Relaxed structures: Fd-3m Si(111) on P6322 BaAl2O4(0001)

7 cells of Si(111) on 4 of BaAl2O4(0001), with [3-1-2] along [11-20]; the film is strained by +2.0% and +2.0% in the plane and −0.8% along its normal. The learned potential PET-MAD placed the film on the substrate, for up to three pairs of terminations. DFT then relaxed up to 6 Å on each side of the interface, with the rest of the substrate held and the rest of the film rigid, and the same atoms of each slab alone.

The interface (Al40Ba20H7O80Si112), relaxed in r2SCAN+rVV10:
259
Lattice="10.3668 0 0 -5.1834 8.9779 0 0 0 60.48" pbc="T T F"
O 2.599 1.495 6.938
O 7.783 1.495 6.938
O 0.008 5.984 6.938
O 5.191 5.984 6.938
Ba 5.179 -0.001 7.197
Ba 10.362 -0.001 7.197
Ba 2.587 4.488 7.197
Ba 7.77 4.488 7.197
Al 2.592 1.497 8.668
Al 7.775 1.497 8.668
Al 0 5.986 8.668
Al 5.183 5.986 8.668
O 0.914 1.577 9.244
O 6.098 1.577 9.244
O 3.496 2.909 9.25
O 8.68 2.909 9.25
O -1.678 6.066 9.244
O 3.506 6.066 9.244
O 0.904 7.398 9.25
O 6.088 7.398 9.25
O 3.359 0.008 9.253
O 8.542 0.008 9.253
O 0.767 4.497 9.253
O 5.95 4.497 9.253
Al -0.001 2.993 9.727
Al 5.182 2.993 9.727
Al -2.593 7.482 9.727
Al 2.591 7.482 9.727
Ba -0.001 0.001 11.467
Ba 5.183 0.001 11.467
O 0 2.989 11.468
O 5.184 2.989 11.468
Ba -2.593 4.49 11.467
Ba 2.591 4.49 11.467
O -2.591 7.478 11.468
O 2.592 7.478 11.468
Al 0 2.993 13.209
Al 5.183 2.993 13.209
Al -2.592 7.482 13.209
Al 2.592 7.482 13.209
O 1.823 0 13.686
O 7.006 0 13.686
O -0.911 1.579 13.686
O 4.272 1.579 13.686
O 1.68 2.91 13.686
O 6.864 2.91 13.686
O -0.769 4.489 13.686
O 4.415 4.489 13.686
O -3.503 6.068 13.686
O 1.68 6.068 13.686
O -0.911 7.399 13.686
O 4.272 7.399 13.686
Al 2.592 1.496 14.164
Al 7.775 1.496 14.164
Al 0 5.985 14.164
Al 5.183 5.985 14.164
Ba 0 0 15.903
Ba 5.183 0 15.903
O 2.592 1.496 15.903
O 7.775 1.496 15.903
Ba -2.592 4.489 15.903
Ba 2.592 4.489 15.903
O 0 5.985 15.903
O 5.183 5.985 15.903
Al 2.592 1.496 17.642
Al 7.775 1.496 17.642
Al 0 5.985 17.642
Al 5.183 5.985 17.642
O 3.361 0 18.119
O 8.544 0 18.119
O 0.911 1.579 18.119
O 6.095 1.579 18.119
O -1.68 2.91 18.119
O 3.503 2.91 18.119
O 0.769 4.489 18.119
O 5.952 4.489 18.119
O -1.68 6.068 18.119
O 3.503 6.068 18.119
O -4.272 7.399 18.119
O 0.911 7.399 18.119
Al 0 2.993 18.597
Al 5.183 2.993 18.597
Al -2.592 7.482 18.597
Al 2.592 7.482 18.597
Ba 0 0 20.336
Ba 5.183 0 20.336
O 0 2.993 20.336
O 5.183 2.993 20.336
Ba -2.592 4.489 20.336
Ba 2.592 4.489 20.336
O -2.592 7.482 20.336
O 2.592 7.482 20.336
Al 0 2.993 22.075
Al 5.183 2.993 22.075
Al -2.592 7.482 22.075
Al 2.592 7.482 22.075
O 1.823 0 22.553
O 7.006 0 22.553
O -0.911 1.579 22.553
O 4.272 1.579 22.553
O 1.68 2.91 22.553
O 6.864 2.91 22.553
O -0.769 4.489 22.553
O 4.415 4.489 22.553
O -3.503 6.068 22.553
O 1.68 6.068 22.553
O -0.911 7.399 22.553
O 4.272 7.399 22.553
Al 7.775 1.496 22.97
Al 2.575 1.503 23.084
Al 0.014 5.996 23.084
Al 5.186 5.968 23.083
Ba -0.045 0.09 24.663
O 7.775 1.496 24.665
Ba 7.719 4.404 24.664
Ba 2.591 4.488 24.748
Ba 0.1 8.971 24.663
O 2.345 1.558 24.855
O 5.252 5.741 24.855
O 0.176 6.167 24.856
Al 7.774 1.495 26.388
Al 2.909 1.527 26.526
Al -0.133 5.693 26.526
Al 4.997 6.244 26.526
O 4.009 2.878 26.566
O 0.486 4.064 26.566
O 3.276 6.521 26.567
O 6.908 0.027 26.705
O 9.478 1.478 26.707
O 6.936 2.979 26.706
O -1.837 5.979 26.755
O -4.27 7.577 26.756
O -1.67 8.886 26.755
Al -2.592 7.481 27.102
Al 0.053 2.664 27.505
Al 5.438 3.202 27.504
Al 2.28 7.596 27.504
O 1.618 1.632 27.843
O 5.55 5.073 27.842
O 0.604 6.757 27.843
Si 1.786 0.885 29.415
Si 6.109 5.593 29.415
Si -0.127 6.982 29.415
Si 5.534 1.946 29.603
Si -1.085 3.207 29.603
Si 3.317 8.308 29.605
Si 2.588 4.485 29.806
Si -2.595 7.477 29.863
Si -0.411 1.062 30.348
Si 7.051 3.6 30.35
Si 1.122 8.794 30.349
Si 3.366 2.365 30.42
Si 0.363 4.871 30.419
Si 4.035 6.219 30.419
Si -2.596 7.478 32.467
Si -0.367 1.034 32.688
Si 3.303 2.342 32.749
Si 7.053 3.652 32.689
Si 0.374 4.935 32.749
Si 4.083 6.175 32.748
Si 1.076 8.769 32.688
Si 4.039 0.184 33.414
Si 7.77 1.492 33.429
Si -1.863 5.376 33.413
Si 5.583 7.892 33.413
Si 1.083 2.771 33.453
Si 4.822 4.038 33.453
Si 1.854 6.642 33.453
Si 4.069 0.209 35.792
Si 7.771 1.492 35.792
Si 1.107 2.774 35.792
Si 4.81 4.057 35.792
Si -1.855 5.34 35.792
Si 1.848 6.622 35.792
Si 5.55 7.905 35.792
Si 1.849 0.637 36.547
Si 5.552 1.919 36.547
Si -1.113 3.202 36.547
Si 2.59 4.484 36.547
Si 6.292 5.767 36.547
Si -0.372 7.05 36.547
Si 3.33 8.332 36.547
Si 1.848 0.637 38.901
Si 5.55 1.919 38.901
Si -1.114 3.202 38.901
Si 2.588 4.484 38.901
Si 6.29 5.767 38.901
Si -0.374 7.05 38.901
Si 3.329 8.332 38.901
Si -0.372 1.064 39.657
Si 3.33 2.347 39.657
Si 7.033 3.629 39.657
Si 0.368 4.912 39.657
Si 4.071 6.195 39.657
Si -2.594 7.477 39.657
Si 1.109 8.76 39.657
Si -0.374 1.064 42.011
Si 3.329 2.347 42.011
Si 7.031 3.629 42.011
Si 0.367 4.912 42.011
Si 4.069 6.194 42.011
Si -2.595 7.477 42.011
Si 1.107 8.76 42.011
Si 4.071 0.209 42.766
Si 7.773 1.492 42.766
Si 1.109 2.774 42.766
Si 4.811 4.057 42.766
Si -1.853 5.34 42.766
Si 1.849 6.622 42.766
Si 5.552 7.905 42.766
Si 4.069 0.209 45.12
Si 7.771 1.492 45.12
Si 1.107 2.774 45.12
Si 4.81 4.057 45.12
Si -1.855 5.34 45.12
Si 1.848 6.622 45.12
Si 5.55 7.905 45.12
Si 1.849 0.637 45.876
Si 5.552 1.919 45.876
Si -1.113 3.202 45.876
Si 2.59 4.484 45.876
Si 6.292 5.767 45.876
Si -0.372 7.05 45.876
Si 3.33 8.332 45.876
Si 1.85 0.644 48.227
Si 5.553 1.927 48.227
Si -1.112 3.21 48.227
Si 2.591 4.492 48.227
Si 6.293 5.775 48.227
Si -0.371 7.057 48.227
Si 3.331 8.34 48.227
Si -0.371 1.073 48.979
Si 3.331 2.355 48.979
Si 7.034 3.638 48.979
Si 0.369 4.92 48.979
Si 4.072 6.203 48.979
Si -2.593 7.485 48.979
Si 1.11 8.768 48.979
Si -0.376 1.078 51.331
Si 3.327 2.361 51.331
Si 7.029 3.643 51.331
Si 0.365 4.926 51.331
Si 4.068 6.208 51.331
Si -2.597 7.491 51.331
Si 1.106 8.774 51.331
Si 4.068 0.224 52.055
Si 7.77 1.507 52.055
Si 1.106 2.789 52.055
Si 4.808 4.072 52.055
Si -1.856 5.354 52.055
Si 1.846 6.637 52.055
Si 5.549 7.919 52.055
H 4.068 0.227 53.55
H 7.771 1.509 53.55
H 1.106 2.792 53.55
H 4.809 4.075 53.55
H -1.855 5.357 53.55
H 1.847 6.64 53.55
H 5.549 7.922 53.55

The strained slab of Fd-3m Si(111) alone (H7Si112), relaxed in r2SCAN+rVV10:
119
Lattice="10.3668 0 0 -5.1834 8.9779 0 0 0 38.4" pbc="T T F"
Si 1.829 0.646 7.304
Si 5.531 1.929 7.305
Si -1.133 3.212 7.305
Si 2.57 4.494 7.305
Si 6.272 5.777 7.303
Si -0.393 7.059 7.304
Si 3.31 8.343 7.305
Si -0.392 1.074 7.868
Si 3.31 2.355 7.868
Si 7.013 3.638 7.868
Si 0.349 4.921 7.868
Si 4.051 6.204 7.868
Si -2.613 7.486 7.867
Si 1.089 8.768 7.868
Si -0.375 1.057 10.251
Si 3.327 2.34 10.251
Si 7.029 3.622 10.251
Si 0.365 4.905 10.251
Si 4.067 6.188 10.251
Si -2.597 7.47 10.25
Si 1.105 8.753 10.251
Si 4.064 0.202 10.996
Si 7.767 1.484 10.996
Si 1.103 2.768 10.996
Si 4.805 4.051 10.996
Si -1.859 5.333 10.996
Si 1.843 6.615 10.996
Si 5.546 7.897 10.996
Si 4.058 0.202 13.361
Si 7.761 1.484 13.361
Si 1.096 2.767 13.361
Si 4.799 4.05 13.361
Si -1.866 5.332 13.361
Si 1.837 6.615 13.361
Si 5.539 7.897 13.361
Si 1.838 0.63 14.117
Si 5.541 1.912 14.117
Si -1.123 3.195 14.117
Si 2.579 4.477 14.117
Si 6.281 5.76 14.117
Si -0.383 7.042 14.117
Si 3.319 8.325 14.117
Si 1.837 0.629 16.471
Si 5.539 1.912 16.471
Si -1.125 3.195 16.471
Si 2.577 4.477 16.471
Si 6.28 5.76 16.471
Si -0.385 7.042 16.471
Si 3.318 8.325 16.471
Si -0.383 1.057 17.226
Si 3.319 2.34 17.226
Si 7.022 3.622 17.226
Si 0.357 4.905 17.226
Si 4.06 6.187 17.226
Si -2.605 7.47 17.226
Si 1.098 8.752 17.226
Si -0.385 1.057 19.58
Si 3.318 2.34 19.58
Si 7.02 3.622 19.58
Si 0.356 4.905 19.58
Si 4.058 6.187 19.58
Si -2.606 7.47 19.58
Si 1.096 8.752 19.58
Si 4.06 0.202 20.335
Si 7.762 1.485 20.335
Si 1.098 2.767 20.335
Si 4.8 4.05 20.335
Si -1.864 5.332 20.335
Si 1.838 6.615 20.335
Si 5.541 7.897 20.335
Si 4.058 0.202 22.69
Si 7.761 1.484 22.69
Si 1.096 2.767 22.69
Si 4.799 4.05 22.69
Si -1.866 5.332 22.69
Si 1.837 6.615 22.69
Si 5.539 7.897 22.69
Si 1.838 0.63 23.445
Si 5.541 1.912 23.445
Si -1.123 3.195 23.445
Si 2.579 4.477 23.445
Si 6.281 5.76 23.445
Si -0.383 7.042 23.445
Si 3.319 8.325 23.445
Si 1.839 0.637 25.796
Si 5.542 1.92 25.796
Si -1.123 3.202 25.796
Si 2.58 4.485 25.796
Si 6.282 5.767 25.796
Si -0.382 7.05 25.796
Si 3.32 8.332 25.796
Si -0.382 1.065 26.548
Si 3.32 2.348 26.548
Si 7.023 3.63 26.548
Si 0.358 4.913 26.548
Si 4.061 6.196 26.548
Si -2.604 7.478 26.548
Si 1.099 8.761 26.548
Si -0.386 1.071 28.9
Si 3.316 2.353 28.9
Si 7.018 3.636 28.9
Si 0.354 4.919 28.9
Si 4.057 6.201 28.9
Si -2.608 7.484 28.9
Si 1.095 8.766 28.9
Si 4.057 0.217 29.624
Si 7.759 1.499 29.624
Si 1.095 2.782 29.624
Si 4.797 4.064 29.624
Si -1.867 5.347 29.624
Si 1.835 6.63 29.624
Si 5.538 7.912 29.624
H 4.058 0.22 31.12
H 7.76 1.502 31.12
H 1.096 2.785 31.12
H 4.798 4.067 31.12
H -1.866 5.35 31.12
H 1.836 6.632 31.12
H 5.538 7.915 31.12

The interface (Al40Ba20H7O80Si112), relaxed in r2SCAN+rVV10:
259
Lattice="10.3668 0 0 -5.1834 8.9779 0 0 0 60.48" pbc="T T F"
Al 2.585 1.495 7.11
Al 7.768 1.495 7.11
Al -0.007 5.984 7.11
Al 5.177 5.984 7.11
O 3.333 0.004 7.328
O 8.517 0.004 7.328
O 0.919 1.592 7.32
O 6.102 1.592 7.32
O 3.5 2.888 7.34
O 8.683 2.888 7.34
O 0.742 4.493 7.328
O 5.925 4.493 7.328
O -1.673 6.081 7.32
O 3.511 6.081 7.32
O 0.908 7.376 7.34
O 6.091 7.376 7.34
Al -0.005 2.991 7.76
Al 5.178 2.991 7.76
Al -2.597 7.48 7.76
Al 2.587 7.48 7.76
Ba 5.179 -0.001 9.494
Ba 10.362 -0.001 9.494
O 0.004 2.99 9.51
O 5.188 2.99 9.51
Ba 2.587 4.488 9.494
Ba 7.771 4.488 9.494
O -2.587 7.479 9.51
O 2.596 7.479 9.51
Al 0 2.993 11.249
Al 5.183 2.993 11.249
Al -2.592 7.482 11.249
Al 2.592 7.482 11.249
O 1.823 0 11.726
O 7.006 0 11.726
O -0.911 1.579 11.726
O 4.272 1.579 11.726
O 1.68 2.91 11.726
O 6.864 2.91 11.726
O -0.769 4.489 11.726
O 4.415 4.489 11.726
O -3.503 6.068 11.726
O 1.68 6.068 11.726
O -0.911 7.399 11.726
O 4.272 7.399 11.726
Al 2.592 1.496 12.204
Al 7.775 1.496 12.204
Al 0 5.985 12.204
Al 5.183 5.985 12.204
Ba 0 0 13.943
Ba 5.183 0 13.943
O 2.592 1.496 13.943
O 7.775 1.496 13.943
Ba -2.592 4.489 13.943
Ba 2.592 4.489 13.943
O 0 5.985 13.943
O 5.183 5.985 13.943
Al 2.592 1.496 15.682
Al 7.775 1.496 15.682
Al 0 5.985 15.682
Al 5.183 5.985 15.682
O 3.361 0 16.159
O 8.544 0 16.159
O 0.911 1.579 16.159
O 6.095 1.579 16.159
O -1.68 2.91 16.159
O 3.503 2.91 16.159
O 0.769 4.489 16.159
O 5.952 4.489 16.159
O -1.68 6.068 16.159
O 3.503 6.068 16.159
O -4.272 7.399 16.159
O 0.911 7.399 16.159
Al 0 2.993 16.637
Al 5.183 2.993 16.637
Al -2.592 7.482 16.637
Al 2.592 7.482 16.637
Ba 0 0 18.376
Ba 5.183 0 18.376
O 0 2.993 18.376
O 5.183 2.993 18.376
Ba -2.592 4.489 18.376
Ba 2.592 4.489 18.376
O -2.592 7.482 18.376
O 2.592 7.482 18.376
Al 0 2.993 20.115
Al 5.183 2.993 20.115
Al -2.592 7.482 20.115
Al 2.592 7.482 20.115
O 1.823 0 20.593
O 7.006 0 20.593
O -0.911 1.579 20.593
O 4.272 1.579 20.593
O 1.68 2.91 20.593
O 6.864 2.91 20.593
O -0.769 4.489 20.593
O 4.415 4.489 20.593
O -3.503 6.068 20.593
O 1.68 6.068 20.593
O -0.911 7.399 20.593
O 4.272 7.399 20.593
Al 2.592 1.496 21.07
Al 7.775 1.496 21.07
Al 0 5.985 21.07
Al 5.183 5.985 21.07
Ba 10.365 0 22.723
O 2.425 1.422 22.787
O 7.923 1.393 22.788
Ba -2.532 4.495 22.8
Ba 2.553 4.537 22.8
O 5.201 6.168 22.787
Ba -0.029 8.92 22.799
O -0.001 5.985 22.898
Al 7.764 1.44 24.507
Al 2.54 1.529 24.506
Al 5.231 6.005 24.506
O 6.037 1.556 24.722
O 3.505 2.963 24.728
O 5.991 4.452 24.721
Al -0.003 5.983 24.726
O 3.313 0.041 24.997
O 8.659 2.855 25.005
O 3.556 6.077 24.996
O 0.935 1.671 25.176
O -4.212 7.32 25.184
O 3.259 8.957 25.178
Al 5.179 2.991 25.254
O 0.651 4.446 25.252
O -1.663 6.183 25.252
O 1 7.319 25.253
Al -0.118 2.957 25.724
Al 2.675 7.401 25.722
Al -2.571 7.591 25.723
Ba 5.14 0.258 27.006
O 5.183 2.995 26.96
Ba 7.554 4.323 27.018
Ba 2.831 4.389 27.012
Ba 5.18 8.977 26.961
O -0.478 2.606 27.489
O 3.161 7.26 27.485
O -2.69 8.081 27.487
Si 0.003 5.983 29.11
Si -0.617 2.354 29.209
Si 3.453 7.259 29.205
Si -2.831 8.335 29.207
Si 6.027 0.884 29.852
Si 2.945 3.317 29.869
Si 6.593 4.763 29.892
Si -5.181 8.973 29.988
Si 3.727 1.168 30.151
Si 7.495 2.63 30.158
Si 0.749 3.979 30.227
Si 4.338 5.164 30.15
Si -2.105 6.338 30.226
Si 1.362 7.631 30.228
Si -5.181 8.973 32.434
Si 3.692 1.227 32.509
Si 7.459 2.575 32.514
Si 4.407 5.166 32.508
Si 0.702 3.853 32.561
Si -2.19 6.44 32.561
Si 1.495 7.651 32.562
Si 8.154 0.411 33.249
Si 1.472 1.704 33.248
Si 5.184 2.988 33.203
Si 5.931 6.846 33.248
Si -1.493 4.295 33.311
Si 2.21 5.529 33.31
Si -0.711 8.119 33.311
Si 8.149 0.423 35.631
Si 1.485 1.706 35.631
Si 5.187 2.989 35.631
Si -1.477 4.271 35.631
Si 2.225 5.554 35.631
Si 5.928 6.836 35.631
Si -0.737 8.119 35.631
Si 5.93 0.851 36.386
Si -0.735 2.134 36.386
Si 2.968 3.416 36.386
Si 6.67 4.699 36.386
Si 0.006 5.981 36.386
Si 3.708 7.264 36.386
Si -2.956 8.546 36.386
Si 5.928 0.851 38.74
Si -0.737 2.134 38.74
Si 2.966 3.416 38.74
Si 6.668 4.699 38.74
Si 0.004 5.981 38.74
Si 3.706 7.264 38.74
Si -2.958 8.546 38.74
Si 3.708 1.279 39.495
Si 7.411 2.561 39.495
Si 0.746 3.844 39.495
Si 4.449 5.126 39.495
Si -2.216 6.409 39.495
Si 1.487 7.691 39.495
Si -5.178 8.974 39.495
Si 3.706 1.279 41.85
Si 7.409 2.561 41.85
Si 0.744 3.844 41.85
Si 4.447 5.126 41.85
Si -2.217 6.409 41.85
Si 1.485 7.691 41.85
Si -5.18 8.974 41.85
Si 8.151 0.424 42.605
Si 1.487 1.706 42.605
Si 5.189 2.989 42.605
Si -1.475 4.271 42.605
Si 2.227 5.554 42.605
Si 5.93 6.836 42.605
Si -0.735 8.119 42.605
Si 8.149 0.423 44.959
Si 1.485 1.706 44.959
Si 5.187 2.989 44.959
Si -1.477 4.271 44.959
Si 2.225 5.554 44.959
Si 5.928 6.836 44.959
Si -0.737 8.119 44.959
Si 5.93 0.851 45.714
Si -0.735 2.134 45.714
Si 2.968 3.416 45.714
Si 6.67 4.699 45.714
Si 0.006 5.981 45.714
Si 3.708 7.264 45.714
Si -2.956 8.546 45.714
Si 5.93 0.859 48.065
Si -0.734 2.141 48.065
Si 2.968 3.424 48.065
Si 6.671 4.706 48.065
Si 0.006 5.989 48.065
Si 3.709 7.272 48.065
Si -2.956 8.554 48.065
Si 0.006 0.004 48.817
Si 3.709 1.287 48.817
Si 7.411 2.569 48.817
Si 0.747 3.852 48.817
Si 4.449 5.135 48.817
Si -2.215 6.417 48.817
Si 1.487 7.7 48.817
Si 0.002 0.01 51.17
Si 3.705 1.292 51.17
Si 7.407 2.575 51.17
Si 0.743 3.858 51.17
Si 4.445 5.14 51.17
Si -2.219 6.423 51.17
Si 1.483 7.705 51.17
Si 8.148 0.438 51.893
Si 1.484 1.721 51.893
Si 5.186 3.003 51.893
Si -1.478 4.286 51.893
Si 2.224 5.569 51.893
Si 5.926 6.851 51.893
Si -0.738 8.134 51.893
H 8.149 0.441 53.389
H 1.484 1.724 53.389
H 5.187 3.006 53.389
H -1.478 4.289 53.389
H 2.225 5.571 53.389
H 5.927 6.854 53.389
H -0.737 8.136 53.389
